Relaxed surfaces of CaN2Y3O2 (P3m1)

Miller indices refer to the conventional cell with roughly a = 3.6 Å, c = 11.6 Å. A slab's termination, or an adsorbate's site, needn't be the most stable one. Unless it was free, the lattice is the bulk crystal's, which may come from another functional.

A (0001) slab (1 Ca, 2 N, 2 O and 3 Y atoms), relaxed in r2SCAN with the first 4 atoms held:
8
Lattice="3.6575 0 0 -1.8287 3.1675 0 0 0 23.7094" pbc="T T F"
Y 0 2.112 10.249
O 1.829 1.056 11.087
O 0 2.112 12.973
Y 1.829 1.056 13.287
Ca 1.829 1.056 7.654
N 0 0 8.751
N 0 0 15.255
Y 0 2.112 16.061
